Relaxed crystal structures

HfAsN (Cmcm), relaxed in r2SCAN:
{"group": "Cmcm", "cell": {"a": 3.636, "b": 14.595, "c": 4.126}, "sites": [["Hf", "4c", 0, 0.6931, 0.25], ["N", "4c", 0, 0.2711, 0.25], ["As", "4c", 0, 0.0433, 0.25]]}

HfSbN (Cmcm), relaxed in r2SCAN:
{"group": "Cmcm", "cell": {"a": 3.817, "b": 16.57, "c": 4.026}, "sites": [["Hf", "4c", 0, 0.6998, 0.25], ["N", "4c", 0, 0.2607, 0.25], ["Sb", "4c", 0, 0.0582, 0.25]]}
